Relaxed structures: Mo(110) on SnO2(110) (rutile structure)

The metal film is strained to fit the substrate, and the learned potential PET-MAD placed it. DFT then relaxed the substrate's upper half and the film's two nearest planes, with the rest of the film rigid.

The substrate's slab alone (48 O and 24 Sn atoms), relaxed in r2SCAN+rVV10:
72
Lattice="-6.7118 6.3949 0 -6.7118 -6.3949 0 0 0 28.5772" pbc="T T F"
O -3.357 -3.197 5.5
O -10.069 0 5.5
O -3.357 0 5.5
O -3.357 3.197 5.5
O -7.956 -4.796 6.657
O -5.468 -4.796 6.657
Sn -10.068 -1.599 6.673
O -7.956 -1.599 6.657
O -5.468 -1.599 6.657
Sn -3.356 -1.599 6.673
Sn -10.068 1.599 6.673
O -7.956 1.599 6.657
O -5.468 1.599 6.657
Sn -3.356 1.599 6.673
O -7.956 4.796 6.657
O -5.468 4.796 6.657
Sn -6.712 -3.198 6.886
Sn -6.712 0 6.886
Sn 0 0 6.886
Sn -6.712 3.197 6.886
O -3.355 -3.198 8.12
O -10.067 0 8.12
O -3.355 0 8.12
O -3.355 3.197 8.12
O -6.712 -3.197 8.879
O -6.712 0 8.879
O 0 0 8.879
O -6.712 3.197 8.879
Sn -6.712 -4.796 10.178
Sn -3.356 -3.197 10.178
O -11.371 -1.599 10.178
O -8.764 -1.599 10.178
Sn -6.712 -1.599 10.178
O -4.66 -1.599 10.178
O -2.052 -1.599 10.178
Sn -10.068 0 10.178
Sn -3.356 0 10.178
O -11.371 1.599 10.178
O -8.764 1.599 10.178
Sn -6.712 1.599 10.178
O -4.66 1.599 10.178
O -2.052 1.599 10.178
Sn -3.356 3.197 10.178
Sn -6.712 4.796 10.178
O -6.712 -3.197 11.476
O -6.712 0 11.476
O 0 0 11.476
O -6.712 3.197 11.476
O -3.357 -3.197 12.235
O -10.069 0 12.235
O -3.357 0 12.235
O -3.357 3.197 12.235
Sn -6.713 -3.197 13.468
Sn -6.713 0 13.468
Sn -0.001 0 13.468
Sn -6.713 3.197 13.468
O -7.957 -4.796 13.697
O -5.469 -4.796 13.698
Sn -10.069 -1.599 13.682
O -7.957 -1.599 13.697
O -5.469 -1.599 13.698
Sn -3.357 -1.599 13.682
Sn -10.069 1.599 13.682
O -7.957 1.599 13.697
O -5.469 1.599 13.698
Sn -3.357 1.599 13.682
O -7.957 4.796 13.697
O -5.469 4.796 13.698
O -3.357 -3.197 14.854
O -10.068 0 14.854
O -3.357 0 14.854
O -3.357 3.197 14.854

The strained film alone (48 Mo atoms), relaxed in r2SCAN+rVV10:
48
Lattice="-6.7118 6.3949 0 -6.7118 -6.3949 0 0 0 28.5772" pbc="T T F"
Mo -8.243 -4.691 17.299
Mo -6.006 -2.559 17.299
Mo -8.803 -2.027 17.299
Mo -11.599 -1.494 17.299
Mo -3.769 -0.428 17.299
Mo -6.566 0.105 17.299
Mo -9.362 0.638 17.299
Mo -12.159 1.171 17.299
Mo -4.328 2.237 17.299
Mo -7.125 2.769 17.299
Mo -9.921 3.302 17.299
Mo -7.684 5.434 17.299
Mo -7.125 -3.625 19.386
Mo -9.922 -3.092 19.386
Mo -4.888 -1.493 19.386
Mo -7.685 -0.961 19.386
Mo -10.481 -0.428 19.386
Mo -13.278 0.105 19.386
Mo -2.651 0.638 19.386
Mo -5.447 1.171 19.386
Mo -8.244 1.704 19.386
Mo -11.041 2.237 19.386
Mo -6.007 3.836 19.386
Mo -8.803 4.369 19.386
Mo -8.242 -4.691 21.593
Mo -6.005 -2.56 21.593
Mo -8.802 -2.027 21.593
Mo -11.598 -1.494 21.593
Mo -3.768 -0.428 21.593
Mo -6.564 0.105 21.593
Mo -9.361 0.638 21.593
Mo -12.158 1.171 21.593
Mo -4.327 2.236 21.593
Mo -7.124 2.769 21.593
Mo -9.92 3.302 21.593
Mo -7.683 5.434 21.593
Mo -7.124 -3.626 23.816
Mo -9.92 -3.093 23.816
Mo -4.886 -1.494 23.816
Mo -7.683 -0.961 23.816
Mo -10.48 -0.428 23.816
Mo -13.276 0.105 23.816
Mo -2.649 0.638 23.816
Mo -5.446 1.171 23.816
Mo -8.242 1.703 23.816
Mo -11.039 2.236 23.816
Mo -6.005 3.835 23.816
Mo -8.802 4.368 23.816
